Relaxed structures: Ag3Sn with Zn on 7 of 18 Ag sites and Ga on 3 of 6 Sn sites

The cell and atoms relaxed within their starting symmetry. The learned potential PET-MAD chose the sites of any additives.

The crystal (Ag11Ga3Sn3Zn7), relaxed in r2SCAN:
24
Lattice="6.8625 -0.1079 0.1835 3.0493 6.7534 0.1325 0.7667 1.6035 8.9273" pbc="T T T"
Ag 4.351 4.979 0.426
Ag 2.079 3.058 0.678
Ga 6.167 2.75 1.159
Zn 4.001 0.946 1.296
Zn 1.271 0.65 1.654
Ga 9.004 5.464 2.211
Ag 6.248 5.321 2.57
Ag 4.051 3.355 2.768
Zn 8.159 3.118 3.426
Ag 6.125 1.274 3.518
Zn 3.925 5.89 4.019
Sn 3.099 0.949 4.166
Ag 8.183 5.621 4.896
Sn 5.946 3.856 5.109
Ag 3.105 3.568 5.533
Zn 0.948 1.947 5.788
Ag 5.097 1.394 6.438
Zn 6.212 6.305 6.887
Sn 3.314 6.171 6.957
Ag 7.913 4.227 7.529
Ag 5.066 3.936 7.927
Ga 2.915 2.168 8.01
Ag 6.957 1.803 8.711
Zn 7.907 6.733 8.981
